Relaxed structures from a DFT study of the reaction HfCp(NMe2)3 → Hf(C5H5)(NMe2)2* + NMe2* (dissociative adsorption) on bare Si(100), with buckled dimers (p(2×2))

They can include metastable forms and reference structures, such as a clean host or a free molecule. Learned potentials proposed many of the starting structures, and made any amorphous part.

A slab (H16Si56), relaxed in r2SCAN+rVV10 with the first 32 atoms held:
72
Lattice="10.8715 0 0 0 10.8715 0 0 0 30" pbc="T T F"
H 0.814 0.797 6.007
H 6.227 0.815 6
H 1.92 1.904 6.007
H 7.338 1.927 6
H 3.515 3.532 6.007
H 8.969 3.509 6
H 4.622 4.638 6.007
H 10.08 4.62 6
H 6.25 6.233 6.007
H 0.791 6.251 6
H 7.356 7.339 6.007
H 1.903 7.362 6
H 3.533 8.945 6
H 8.951 8.968 6.007
H 4.644 10.056 6
H 10.057 10.074 6.007
Si 0 0 6.928
Si 5.436 0 6.928
Si 2.718 2.718 6.928
Si 8.154 2.718 6.928
Si 0 5.436 6.928
Si 5.436 5.436 6.928
Si 2.718 8.154 6.928
Si 8.154 8.154 6.928
Si 4.077 1.359 8.287
Si 9.513 1.359 8.287
Si 1.359 4.077 8.287
Si 6.795 4.077 8.287
Si 4.077 6.795 8.287
Si 9.513 6.795 8.287
Si 1.359 9.513 8.287
Si 6.795 9.513 8.287
Si 8.144 0.009 9.645
Si 5.483 2.67 9.642
Si 10.824 2.766 9.642
Si 2.709 5.445 9.645
Si 8.163 5.427 9.646
Si 0.048 8.106 9.642
Si 5.388 8.201 9.642
Si 2.727 10.862 9.645
Si 1.335 1.384 10.899
Si 4.101 4.053 10.9
Si 6.771 6.819 10.901
Si 9.537 9.489 10.9
Si 6.817 1.337 11.101
Si 9.49 4.099 11.101
Si 1.381 6.772 11.101
Si 4.055 9.535 11.101
Si 0.002 0 12.225
Si 2.718 2.718 12.225
Si 5.435 5.436 12.226
Si 8.154 8.155 12.227
Si 5.434 0 12.509
Si 8.153 2.717 12.509
Si 0.001 5.436 12.509
Si 2.718 8.154 12.508
Si 9.665 1.36 13.759
Si 4.077 1.511 13.761
Si 1.357 3.924 13.76
Si 6.643 4.074 13.76
Si 4.226 6.794 13.762
Si 9.515 6.946 13.76
Si 6.794 9.362 13.762
Si 1.207 9.513 13.761
Si 2.016 0.702 14.496
Si 3.418 4.734 14.494
Si 7.455 6.134 14.489
Si 8.854 10.171 14.492
Si 0.443 2.274 15.22
Si 4.991 3.162 15.219
Si 5.884 7.705 15.214
Si 10.426 8.6 15.217

A slab (C11H39HfN3Si56), relaxed in r2SCAN+rVV10 with the first 32 atoms held:
110
Lattice="10.8715 0 0 0 10.8715 0 0 0 30" pbc="T T F"
H 0.814 0.797 6.007
H 6.227 0.815 6
H 1.92 1.904 6.007
H 7.338 1.927 6
H 3.515 3.532 6.007
H 8.969 3.509 6
H 4.622 4.638 6.007
H 10.08 4.62 6
H 6.25 6.233 6.007
H 0.791 6.251 6
H 7.356 7.339 6.007
H 1.903 7.362 6
H 3.533 8.945 6
H 8.951 8.968 6.007
H 4.644 10.056 6
H 10.057 10.074 6.007
Si 0 0 6.928
Si 5.436 0 6.928
Si 2.718 2.718 6.928
Si 8.154 2.718 6.928
Si 0 5.436 6.928
Si 5.436 5.436 6.928
Si 2.718 8.154 6.928
Si 8.154 8.154 6.928
Si 4.077 1.359 8.287
Si 9.513 1.359 8.287
Si 1.359 4.077 8.287
Si 6.795 4.077 8.287
Si 4.077 6.795 8.287
Si 9.513 6.795 8.287
Si 1.359 9.513 8.287
Si 6.795 9.513 8.287
Si 8.149 0.005 9.648
Si 10.817 2.769 9.634
Si 2.71 5.448 9.644
Si 8.164 5.425 9.641
Si 5.392 8.198 9.635
Si 2.728 10.86 9.641
Si 5.479 2.678 9.654
Si 0.042 8.11 9.654
Si 1.322 1.378 10.88
Si 4.107 4.081 10.918
Si 6.775 6.82 10.892
Si 9.522 9.483 10.928
Si 6.823 1.332 11.099
Si 9.489 4.097 11.098
Si 1.385 6.769 11.104
Si 4.061 9.528 11.089
Si 0.004 0.003 12.23
Si 2.693 2.73 12.189
Si 5.468 5.446 12.241
Si 8.153 8.122 12.244
Si 8.152 2.717 12.507
Si 10.862 5.441 12.507
Si 2.74 8.149 12.505
Si 5.448 10.847 12.497
Si 4.051 1.5 13.672
Si 1.327 3.908 13.741
Si 6.698 4.14 13.742
Si 1.227 9.506 13.744
Si 9.67 1.369 13.765
Si 4.243 6.796 13.778
Si 9.464 6.911 13.76
Si 6.812 9.345 13.779
Si 3.39 4.729 14.408
Si 2.038 0.672 14.504
Si 8.877 10.174 14.475
Si 7.754 5.856 14.998
Si 4.958 3.181 15.051
Si 0.46 2.255 15.228
Si 6 7.587 15.189
Si 10.433 8.596 15.159
H 5.228 0.367 15.83
H 10.328 5.997 16.308
H 2.843 0.068 16.442
N 8.362 5.272 16.521
H 10.218 4.297 16.809
H 6.473 10.499 16.832
C 5.488 0.113 16.863
C 9.759 5.291 16.912
H 4.14 5.53 17.007
H 7.927 3.28 17.104
H 6.542 4.378 17.093
C 7.611 4.315 17.306
H 2.343 7.51 17.336
H 5.591 1.051 17.423
N 4.482 10.107 17.452
C 3.196 10.723 17.486
C 4.094 6.223 17.835
Hf 5.413 8.36 17.783
H 2.442 10.078 17.932
H 3.206 0.826 17.99
H 9.86 5.597 17.963
C 3.135 7.246 18.024
H 7.784 6.818 18.312
H 9.11 7.959 18.319
H 7.766 4.499 18.38
N 7.209 8.826 18.597
H 8.632 10.382 18.661
C 8.144 7.732 18.792
C 4.964 6.224 18.954
H 5.8 5.558 19.105
H 6.979 10.853 19.108
C 3.429 7.891 19.247
C 7.716 10.052 19.173
H 2.894 8.725 19.674
C 4.559 7.259 19.825
H 8.323 7.532 19.86
H 7.968 9.914 20.234
H 5.029 7.525 20.76

A slab (C11H39HfN3Si56), relaxed in r2SCAN+rVV10 with the first 32 atoms held:
110
Lattice="10.8715 0 0 0 10.8715 0 0 0 30" pbc="T T F"
H 0.814 0.797 6.007
H 6.227 0.815 6
H 1.92 1.904 6.007
H 7.338 1.927 6
H 3.515 3.532 6.007
H 8.969 3.509 6
H 4.622 4.638 6.007
H 10.08 4.62 6
H 6.25 6.233 6.007
H 0.791 6.251 6
H 7.356 7.339 6.007
H 1.903 7.362 6
H 3.533 8.945 6
H 8.951 8.968 6.007
H 4.644 10.056 6
H 10.057 10.074 6.007
Si 0 0 6.928
Si 5.436 0 6.928
Si 2.718 2.718 6.928
Si 8.154 2.718 6.928
Si 0 5.436 6.928
Si 5.436 5.436 6.928
Si 2.718 8.154 6.928
Si 8.154 8.154 6.928
Si 4.077 1.359 8.287
Si 9.513 1.359 8.287
Si 1.359 4.077 8.287
Si 6.795 4.077 8.287
Si 4.077 6.795 8.287
Si 9.513 6.795 8.287
Si 1.359 9.513 8.287
Si 6.795 9.513 8.287
Si 8.144 0.012 9.637
Si 5.477 2.679 9.636
Si 10.826 2.762 9.647
Si 2.71 5.449 9.641
Si 0.057 8.098 9.635
Si 5.393 8.191 9.649
Si 8.161 5.427 9.653
Si 2.725 10.862 9.651
Si 1.348 1.395 10.917
Si 4.106 4.068 10.898
Si 6.763 6.803 10.927
Si 9.547 9.49 10.873
Si 6.812 1.345 11.08
Si 9.496 4.102 11.106
Si 1.383 6.767 11.103
Si 4.048 9.52 11.099
Si 2.713 2.766 12.226
Si 8.174 8.16 12.202
Si 0.004 10.859 12.216
Si 5.41 5.438 12.267
Si 5.428 0.012 12.472
Si 8.137 2.721 12.496
Si 0.018 5.424 12.521
Si 2.725 8.13 12.523
Si 9.639 1.347 13.727
Si 4.047 1.5 13.708
Si 9.525 6.951 13.739
Si 6.812 9.397 13.705
Si 1.425 3.962 13.787
Si 6.642 4.065 13.784
Si 4.183 6.729 13.8
Si 1.188 9.472 13.757
Si 1.986 0.674 14.417
Si 7.458 6.147 14.433
Si 8.855 10.174 14.488
Si 3.269 4.872 14.998
Si 0.439 2.246 15.126
Si 5.909 7.736 15.104
Si 4.921 3.169 15.151
Si 10.414 8.585 15.239
H 3.746 0.34 16.416
H 0.856 5.562 16.454
H 2.631 7.286 16.561
H 6.076 0.105 16.832
N 2.932 5.183 16.797
H 6.634 5.429 16.895
H 1.233 3.921 17.026
H 4.289 6.816 16.968
C 1.502 4.971 17.119
C 3.24 6.585 17.15
H 2.767 1.496 17.341
C 3.585 0.761 17.422
H 7.602 2.975 17.41
C 6.492 4.86 17.802
C 5.886 0.409 17.874
N 4.801 1.358 17.941
Hf 4.497 3.359 18.032
C 7.017 3.581 18.087
H 1.306 5.288 18.142
H 3.212 10.822 18.064
H 3.013 6.761 18.205
H 6.807 0.828 18.275
H 5.65 10.364 18.432
C 5.753 5.295 18.93
H 5.244 6.242 19.024
C 6.59 3.218 19.384
N 2.966 3.311 19.426
H 2.881 1.226 19.736
H 2.947 5.406 19.69
H 6.796 2.289 19.891
C 5.812 4.278 19.909
H 1.386 2.093 20.128
C 2.484 2.149 20.149
C 2.566 4.496 20.155
H 1.472 4.589 20.221
H 5.341 4.297 20.879
H 2.783 2.192 21.208
H 2.942 4.474 21.192

A slab (C11H39HfN3Si56), relaxed in r2SCAN+rVV10 with the first 32 atoms held:
110
Lattice="10.8715 0 0 0 10.8715 0 0 0 30" pbc="T T F"
H 0.814 0.797 6.007
H 6.227 0.815 6
H 1.92 1.904 6.007
H 7.338 1.927 6
H 3.515 3.532 6.007
H 8.969 3.509 6
H 4.622 4.638 6.007
H 10.08 4.62 6
H 6.25 6.233 6.007
H 0.791 6.251 6
H 7.356 7.339 6.007
H 1.903 7.362 6
H 3.533 8.945 6
H 8.951 8.968 6.007
H 4.644 10.056 6
H 10.057 10.074 6.007
Si 0 0 6.928
Si 5.436 0 6.928
Si 2.718 2.718 6.928
Si 8.154 2.718 6.928
Si 0 5.436 6.928
Si 5.436 5.436 6.928
Si 2.718 8.154 6.928
Si 8.154 8.154 6.928
Si 4.077 1.359 8.287
Si 9.513 1.359 8.287
Si 1.359 4.077 8.287
Si 6.795 4.077 8.287
Si 4.077 6.795 8.287
Si 9.513 6.795 8.287
Si 1.359 9.513 8.287
Si 6.795 9.513 8.287
Si 8.145 0.009 9.64
Si 5.474 2.68 9.637
Si 10.831 2.761 9.643
Si 2.707 5.447 9.646
Si 0.054 8.099 9.638
Si 5.392 8.194 9.643
Si 8.164 5.427 9.651
Si 2.726 10.861 9.65
Si 1.347 1.393 10.915
Si 4.095 4.059 10.906
Si 6.761 6.807 10.915
Si 9.543 9.483 10.885
Si 6.809 1.344 11.078
Si 9.507 4.104 11.099
Si 1.382 6.772 11.109
Si 4.05 9.518 11.098
Si 2.708 2.747 12.244
Si 5.408 5.446 12.244
Si 8.166 8.149 12.213
Si 0.006 10.86 12.214
Si 5.43 0.006 12.474
Si 8.148 2.724 12.474
Si 0.018 5.428 12.529
Si 2.726 8.136 12.53
Si 9.637 1.352 13.716
Si 4.058 1.483 13.731
Si 6.669 4.093 13.732
Si 6.803 9.389 13.715
Si 1.417 3.955 13.794
Si 4.199 6.737 13.794
Si 9.52 6.945 13.76
Si 1.208 9.505 13.762
Si 2.008 0.7 14.475
Si 7.454 6.145 14.472
Si 8.845 10.182 14.481
Si 3.293 4.862 14.963
Si 0.414 2.256 15.138
Si 4.976 3.175 15.093
Si 5.9 7.739 15.136
Si 10.417 8.607 15.218
H 0.897 5.505 16.54
H 2.654 7.258 16.531
H 8.252 3.708 16.576
H 4.369 10.719 16.641
H 5.713 0.98 16.774
N 2.986 5.169 16.813
H 7.138 2.373 16.867
H 1.324 3.847 16.985
H 4.308 6.831 16.99
C 1.569 4.897 17.157
C 3.258 6.588 17.155
C 4.824 0.613 17.287
C 7.526 3.298 17.293
H 2.331 0.284 17.468
H 7.89 5.784 17.457
N 3.889 1.688 17.571
N 6.463 4.248 17.575
Hf 4.487 3.663 17.861
C 2.672 1.109 18.11
H 1.855 1.83 18.139
C 7.059 5.462 18.101
H 6.35 6.29 18.12
H 5.15 0.1 18.207
H 8.088 3.04 18.206
H 1.387 5.136 18.205
H 3.009 6.774 18.199
H 2.81 0.69 19.122
H 7.473 5.328 19.115
H 2.572 5.604 19.837
C 3.326 4.84 19.931
H 2.118 2.981 20.019
C 3.084 3.458 20.043
C 4.711 5.067 20.044
H 5.2 6.027 20.018
C 4.332 2.818 20.232
C 5.336 3.811 20.232
H 4.491 1.757 20.352
H 6.396 3.641 20.351

A slab (C11H39HfN3Si56), relaxed in r2SCAN+rVV10 with the first 32 atoms held:
110
Lattice="10.8715 0 0 0 10.8715 0 0 0 30" pbc="T T F"
H 0.814 0.798 6.007
H 6.227 0.815 6
H 1.92 1.904 6.007
H 7.338 1.927 6
H 3.515 3.532 6.007
H 8.969 3.509 6
H 4.622 4.638 6.007
H 10.08 4.62 6
H 6.25 6.233 6.007
H 0.791 6.251 6
H 7.356 7.339 6.007
H 1.903 7.362 6
H 3.533 8.945 6
H 8.951 8.968 6.007
H 4.644 10.056 6
H 10.057 10.074 6.007
Si 0 0 6.928
Si 5.436 0 6.928
Si 2.718 2.718 6.928
Si 8.154 2.718 6.928
Si 0 5.436 6.928
Si 5.436 5.436 6.928
Si 2.718 8.154 6.928
Si 8.154 8.154 6.928
Si 4.077 1.359 8.287
Si 9.513 1.359 8.287
Si 1.359 4.077 8.287
Si 6.795 4.077 8.287
Si 4.077 6.795 8.287
Si 9.513 6.795 8.287
Si 1.359 9.513 8.287
Si 6.795 9.513 8.287
Si 8.146 0.01 9.639
Si 5.477 2.679 9.636
Si 10.826 2.762 9.644
Si 2.709 5.45 9.643
Si 0.054 8.102 9.637
Si 5.394 8.19 9.648
Si 2.726 10.862 9.647
Si 8.16 5.428 9.651
Si 1.341 1.387 10.909
Si 4.103 4.064 10.899
Si 6.763 6.803 10.928
Si 9.545 9.489 10.884
Si 6.812 1.343 11.082
Si 9.498 4.104 11.1
Si 1.383 6.775 11.105
Si 4.05 9.522 11.094
Si 2.704 2.751 12.216
Si 8.172 8.155 12.212
Si 0.004 10.862 12.223
Si 5.404 5.443 12.263
Si 5.43 0.003 12.475
Si 8.145 2.721 12.489
Si 0.013 5.431 12.517
Si 2.724 8.148 12.524
Si 9.643 1.355 13.733
Si 4.042 1.49 13.701
Si 6.814 9.392 13.719
Si 1.418 3.96 13.761
Si 6.656 4.074 13.765
Si 4.177 6.744 13.794
Si 9.528 6.952 13.752
Si 1.201 9.499 13.771
Si 2.005 0.691 14.487
Si 7.469 6.138 14.461
Si 8.858 10.18 14.492
Si 3.248 4.886 14.953
Si 0.435 2.272 15.128
Si 4.904 3.192 15.084
Si 5.914 7.716 15.109
Si 10.42 8.598 15.235
H 4.679 10.451 16.139
H 5.844 0.896 16.325
H 1.106 6.194 16.586
H 0.908 4.43 16.722
N 2.926 5.099 16.741
C 5.153 0.252 16.871
H 3.192 7.204 16.949
H 7.418 2.858 16.991
C 1.497 5.282 17.058
H 4.676 6.261 17.084
C 3.615 6.262 17.325
H 6.566 5.351 17.442
H 5.739 10.48 17.547
N 4.158 1.019 17.601
H 2.763 10.303 17.692
H 1.512 2.335 17.807
Hf 4.328 3.051 17.887
C 6.871 3.186 17.862
C 6.41 4.506 18.098
H 1.384 5.387 18.139
C 3.345 0.083 18.361
H 3.492 6.243 18.413
C 1.497 2.717 18.834
H 0.709 3.478 18.889
H 2.655 0.595 19.023
C 6.487 2.386 18.955
H 3.979 10.296 18.975
H 6.674 1.33 19.066
N 2.792 3.24 19.241
C 5.749 4.523 19.343
H 1.181 1.889 19.485
H 5.292 5.384 19.807
C 5.777 3.204 19.867
C 2.68 3.772 20.581
H 1.889 4.535 20.637
H 5.356 2.877 20.804
H 3.607 4.233 20.915
H 2.409 2.987 21.305

A slab (C11H39HfN3Si56), relaxed in r2SCAN+rVV10 with the first 32 atoms held:
110
Lattice="10.8715 0 0 0 10.8715 0 0 0 30" pbc="T T F"
H 0.814 0.797 6.007
H 6.227 0.815 6
H 1.92 1.904 6.007
H 7.338 1.927 6
H 3.515 3.532 6.007
H 8.969 3.509 6
H 4.622 4.638 6.007
H 10.08 4.62 6
H 6.25 6.233 6.007
H 0.791 6.251 6
H 7.356 7.339 6.007
H 1.903 7.362 6
H 3.533 8.945 6
H 8.951 8.968 6.007
H 4.644 10.056 6
H 10.057 10.074 6.007
Si 0 0 6.928
Si 5.436 0 6.928
Si 2.718 2.718 6.928
Si 8.154 2.718 6.928
Si 0 5.436 6.928
Si 5.436 5.436 6.928
Si 2.718 8.154 6.928
Si 8.154 8.154 6.928
Si 4.077 1.359 8.287
Si 9.513 1.359 8.287
Si 1.359 4.077 8.287
Si 6.795 4.077 8.287
Si 4.077 6.795 8.287
Si 9.513 6.795 8.287
Si 1.359 9.513 8.287
Si 6.795 9.513 8.287
Si 8.14 0.006 9.636
Si 5.477 2.679 9.64
Si 10.835 2.753 9.645
Si 2.718 5.447 9.643
Si 0.043 8.106 9.636
Si 5.393 8.197 9.646
Si 8.163 5.426 9.652
Si 2.728 10.863 9.65
Si 1.352 1.384 10.923
Si 4.105 4.061 10.914
Si 6.773 6.821 10.919
Si 9.533 9.492 10.895
Si 6.806 1.331 11.078
Si 9.499 4.089 11.094
Si 1.384 6.777 11.081
Si 4.055 9.528 11.102
Si 2.708 2.747 12.241
Si 5.427 5.46 12.25
Si 8.164 8.159 12.234
Si 10.869 10.865 12.217
Si 5.415 0.022 12.5
Si 8.158 2.684 12.477
Si 0.036 5.415 12.481
Si 2.699 8.162 12.505
Si 9.64 1.292 13.716
Si 6.63 4.006 13.727
Si 9.583 6.948 13.71
Si 6.853 9.436 13.725
Si 4.065 1.535 13.759
Si 1.433 3.982 13.764
Si 4.095 6.689 13.751
Si 1.181 9.515 13.758
Si 7.585 5.998 14.347
Si 1.998 0.715 14.461
Si 5.94 7.568 14.912
Si 8.762 10.281 14.883
Si 3.258 4.872 15.013
Si 0.424 2.29 15.095
Si 4.966 3.193 15.212
Si 10.418 8.575 15.234
H 6.768 1.254 15.668
H 3.656 9.414 15.879
H 1.952 7.174 15.963
H 8.27 2.026 16.207
C 7.521 1.265 16.455
H 0.781 5.96 16.492
N 2.836 5.393 16.635
N 8.159 10.808 16.573
C 1.779 6.383 16.697
H 4.828 0.782 16.769
H 8.272 6.385 16.778
C 4.192 9.522 16.813
Hf 6.711 9.067 16.949
H 9.938 0.821 17.323
C 4.821 10.693 17.271
H 7.035 1.547 17.391
C 9.228 0.034 17.597
H 3.531 3.69 17.645
H 1.767 3.88 17.695
C 2.724 4.422 17.713
H 1.741 6.854 17.688
H 4.077 7.468 17.667
H 9.757 9.957 17.675
C 8.489 6.668 17.811
C 4.401 8.495 17.77
H 9.581 6.683 17.922
N 7.925 7.97 18.131
H 8.079 5.888 18.467
C 5.438 10.397 18.519
H 8.779 0.288 18.563
H 2.804 4.938 18.679
C 5.146 9.041 18.835
H 5.966 0.229 19.148
C 8.249 8.319 19.501
H 9.338 8.371 19.637
H 5.468 8.51 19.718
H 7.837 9.291 19.777
H 7.864 7.57 20.208

A slab (C11H39HfN3Si56), relaxed in r2SCAN+rVV10 with the first 32 atoms held:
110
Lattice="10.8715 0 0 0 10.8715 0 0 0 30" pbc="T T F"
H 0.814 0.797 6.007
H 6.227 0.815 6
H 1.92 1.904 6.007
H 7.338 1.927 6
H 3.515 3.532 6.007
H 8.969 3.509 6
H 4.622 4.638 6.007
H 10.08 4.62 6
H 6.25 6.233 6.007
H 0.791 6.251 6
H 7.356 7.339 6.007
H 1.903 7.362 6
H 3.533 8.945 6
H 8.951 8.968 6.007
H 4.644 10.056 6
H 10.057 10.074 6.007
Si 0 0 6.928
Si 5.436 0 6.928
Si 2.718 2.718 6.928
Si 8.154 2.718 6.928
Si 0 5.436 6.928
Si 5.436 5.436 6.928
Si 2.718 8.154 6.928
Si 8.154 8.154 6.928
Si 4.077 1.359 8.287
Si 9.513 1.359 8.287
Si 1.359 4.077 8.287
Si 6.795 4.077 8.287
Si 4.077 6.795 8.287
Si 9.513 6.795 8.287
Si 1.359 9.513 8.287
Si 6.795 9.513 8.287
Si 8.141 0.005 9.636
Si 5.477 2.678 9.64
Si 10.833 2.755 9.643
Si 2.717 5.447 9.642
Si 0.042 8.105 9.637
Si 5.394 8.197 9.646
Si 2.729 10.863 9.65
Si 8.162 5.426 9.655
Si 1.35 1.386 10.918
Si 4.106 4.061 10.912
Si 6.771 6.82 10.923
Si 9.532 9.492 10.896
Si 6.808 1.33 11.078
Si 9.498 4.086 11.096
Si 1.386 6.777 11.082
Si 4.058 9.529 11.101
Si 2.705 2.75 12.237
Si 8.163 8.159 12.237
Si 10.866 10.869 12.214
Si 5.42 5.459 12.252
Si 5.418 0.022 12.502
Si 8.16 2.678 12.481
Si 0.037 5.415 12.481
Si 2.704 8.162 12.502
Si 9.642 1.287 13.727
Si 6.631 4.004 13.724
Si 9.586 6.95 13.708
Si 6.857 9.435 13.735
Si 1.188 9.52 13.746
Si 4.063 1.539 13.75
Si 1.42 3.97 13.768
Si 4.08 6.678 13.756
Si 7.591 5.99 14.346
Si 1.992 0.727 14.446
Si 5.939 7.55 14.898
Si 8.775 10.269 14.901
Si 3.209 4.874 15.039
Si 0.42 2.287 15.122
Si 4.952 3.204 15.194
Si 10.449 8.563 15.233
H 6.821 1.298 15.697
H 3.71 9.656 15.657
H 0.835 5.959 16.04
H 8.338 2.013 16.271
C 7.566 1.269 16.492
C 4.169 9.672 16.636
N 8.166 10.791 16.59
N 2.729 5.293 16.661
H 8.405 6.545 16.742
H 4.899 0.892 16.805
Hf 6.653 9.091 16.917
C 1.379 5.727 16.957
C 4.814 10.77 17.23
H 3.856 7.58 17.319
H 9.941 0.75 17.407
H 7.076 1.541 17.43
H 0.817 4.951 17.498
C 4.252 8.566 17.519
H 4.494 4.677 17.618
H 1.381 6.641 17.567
C 9.215 10.836 17.639
H 9.727 9.877 17.695
C 8.472 6.747 17.814
C 3.459 4.925 17.855
H 9.539 6.805 18.063
N 7.797 7.988 18.162
H 8.035 5.893 18.349
H 3.009 4.054 18.356
C 5.321 10.347 18.49
H 8.75 0.189 18.604
H 3.458 5.753 18.578
C 4.945 8.985 18.674
H 5.832 0.101 19.209
H 5.173 8.372 19.532
C 7.99 8.268 19.572
H 9.059 8.376 19.8
H 7.495 9.194 19.869
H 7.6 7.454 20.2

A slab (C11H39HfN3Si56), relaxed in r2SCAN+rVV10 with the first 32 atoms held:
110
Lattice="10.8715 0 0 0 10.8715 0 0 0 30" pbc="T T F"
H 0.814 0.797 6.007
H 6.227 0.815 6
H 1.92 1.904 6.007
H 7.338 1.927 6
H 3.515 3.532 6.007
H 8.969 3.509 6
H 4.622 4.638 6.007
H 10.08 4.62 6
H 6.25 6.233 6.007
H 0.791 6.251 6
H 7.356 7.339 6.007
H 1.903 7.362 6
H 3.533 8.945 6
H 8.951 8.968 6.007
H 4.644 10.056 6
H 10.057 10.074 6.007
Si 0 0 6.928
Si 5.436 0 6.928
Si 2.718 2.718 6.928
Si 8.154 2.718 6.928
Si 0 5.436 6.928
Si 5.436 5.436 6.928
Si 2.718 8.154 6.928
Si 8.154 8.154 6.928
Si 4.077 1.359 8.287
Si 9.513 1.359 8.287
Si 1.359 4.077 8.287
Si 6.795 4.077 8.287
Si 4.077 6.795 8.287
Si 9.513 6.795 8.287
Si 1.359 9.513 8.287
Si 6.795 9.513 8.287
Si 8.14 0.008 9.638
Si 5.476 2.682 9.638
Si 10.834 2.754 9.647
Si 2.717 5.446 9.646
Si 0.043 8.105 9.632
Si 5.392 8.197 9.646
Si 8.166 5.421 9.652
Si 2.725 10.865 9.65
Si 1.352 1.387 10.928
Si 4.106 4.059 10.92
Si 6.775 6.815 10.912
Si 9.542 9.496 10.889
Si 6.807 1.341 11.076
Si 9.499 4.086 11.1
Si 1.373 6.773 11.08
Si 4.051 9.529 11.099
Si 10.865 0.001 12.224
Si 8.172 8.154 12.21
Si 2.707 2.751 12.253
Si 5.431 5.459 12.252
Si 5.41 0.034 12.488
Si 8.155 2.689 12.49
Si 0.031 5.411 12.493
Si 2.684 8.164 12.494
Si 9.634 1.293 13.733
Si 6.63 4.014 13.747
Si 4.078 6.693 13.731
Si 9.56 6.938 13.712
Si 6.862 9.446 13.675
Si 4.066 1.533 13.77
Si 1.433 3.984 13.784
Si 1.175 9.51 13.761
Si 7.555 6.02 14.382
Si 2.001 0.704 14.471
Si 5.907 7.628 14.851
Si 8.755 10.261 14.863
Si 3.271 4.88 15.02
Si 0.429 2.28 15.111
Si 4.969 3.188 15.226
Si 10.406 8.563 15.223
H 6.647 1.108 15.707
H 2.023 7.214 15.962
H 8.139 1.942 16.169
H 3.629 9.239 16.179
C 7.429 1.16 16.463
N 2.882 5.426 16.645
H 0.84 6.042 16.551
N 8.127 10.731 16.572
C 1.853 6.444 16.719
H 4.809 0.638 16.955
Hf 6.767 8.924 16.98
C 4.253 9.362 17.053
H 9.781 0.91 17.385
H 6.974 1.443 17.413
H 6.22 6.106 17.398
H 7.805 5.345 17.506
H 9.873 10.026 17.547
C 4.871 10.557 17.465
C 9.196 0.007 17.589
H 3.54 3.708 17.657
H 1.782 3.945 17.719
C 2.754 4.462 17.728
H 1.855 6.935 17.701
N 7.826 7.431 17.83
C 7.169 6.132 17.937
H 4.25 7.317 17.924
C 4.564 8.349 18
H 9.763 6.704 18.202
H 8.751 0.089 18.587
C 9.046 7.426 18.613
H 9.531 8.399 18.609
H 2.852 4.978 18.692
C 5.604 10.282 18.651
H 6.978 5.872 18.988
C 5.379 8.92 18.997
H 6.168 0.126 19.232
H 8.841 7.145 19.656
H 5.79 8.408 19.855

A slab (C11H39HfN3Si56), relaxed in r2SCAN+rVV10 with the first 32 atoms held:
110
Lattice="10.8715 0 0 0 10.8715 0 0 0 30" pbc="T T F"
H 0.814 0.798 6.007
H 6.227 0.815 6
H 1.92 1.904 6.007
H 7.338 1.927 6
H 3.515 3.532 6.007
H 8.969 3.509 6
H 4.622 4.638 6.007
H 10.08 4.62 6
H 6.25 6.233 6.007
H 0.791 6.251 6
H 7.356 7.339 6.007
H 1.903 7.362 6
H 3.533 8.945 6
H 8.951 8.968 6.007
H 4.644 10.056 6
H 10.057 10.074 6.007
Si 0 0 6.928
Si 5.436 0 6.928
Si 2.718 2.718 6.928
Si 8.154 2.718 6.928
Si 0 5.436 6.928
Si 5.436 5.436 6.928
Si 2.718 8.154 6.928
Si 8.154 8.154 6.928
Si 4.077 1.359 8.287
Si 9.513 1.359 8.287
Si 1.359 4.077 8.287
Si 6.795 4.077 8.287
Si 4.077 6.795 8.287
Si 9.513 6.795 8.287
Si 1.359 9.513 8.287
Si 6.795 9.513 8.287
Si 8.146 0.007 9.64
Si 5.466 2.694 9.645
Si 10.838 2.754 9.642
Si 8.181 5.412 9.647
Si 2.692 5.465 9.636
Si 0.038 8.112 9.646
Si 5.406 8.181 9.644
Si 2.733 10.851 9.647
Si 1.341 1.364 10.908
Si 4.089 4.105 10.9
Si 6.807 6.811 10.908
Si 9.523 9.488 10.914
Si 6.813 1.349 11.072
Si 9.519 4.09 11.108
Si 1.364 6.778 11.107
Si 4.054 9.502 11.094
Si 10.858 0 12.237
Si 2.666 2.792 12.194
Si 5.412 5.496 12.228
Si 8.18 8.129 12.245
Si 8.167 2.691 12.484
Si 0.003 5.443 12.537
Si 2.712 8.143 12.526
Si 5.454 10.852 12.455
Si 3.997 1.432 13.642
Si 6.755 4.184 13.677
Si 6.859 9.395 13.718
Si 9.632 1.291 13.754
Si 1.442 4.003 13.783
Si 4.129 6.692 13.796
Si 9.49 6.941 13.78
Si 1.167 9.477 13.762
Si 1.925 0.694 14.411
Si 4.662 3.518 14.446
Si 7.663 5.993 14.922
Si 8.725 10.27 14.891
Si 5.919 7.637 15.034
Si 0.445 2.296 15.109
Si 3.09 5.04 15.175
Si 10.431 8.572 15.25
H 6.558 1.164 15.436
H 8.022 2.026 15.923
H 3.426 9.105 15.927
H 4.479 0.689 16.186
C 7.285 1.281 16.242
H 10.108 5.295 16.265
H 9.302 3.735 16.469
N 8.034 5.458 16.546
N 7.962 10.863 16.53
C 9.296 4.788 16.791
C 3.92 9.498 16.803
C 4.468 10.793 16.944
H 6.614 3.925 16.982
H 6.781 1.658 17.133
Hf 6.382 9.256 17.112
H 9.574 1.132 17.311
C 6.941 4.922 17.327
H 6.072 5.582 17.274
H 8.79 8.347 17.317
C 8.975 0.258 17.583
H 9.65 10.283 17.684
H 9.532 4.798 17.863
C 4.089 8.82 18.037
H 3.799 7.796 18.227
C 4.989 0.04 18.257
H 8.819 6.918 18.295
C 8.516 7.967 18.319
H 7.243 4.825 18.377
H 8.477 0.452 18.54
N 7.095 8.106 18.581
H 5.448 0.917 18.689
C 4.728 9.697 18.934
H 9.127 8.514 19.049
C 6.723 7.478 19.826
H 7.151 6.472 19.889
H 5.642 7.384 19.912
H 5.005 9.484 19.954
H 7.097 8.043 20.692
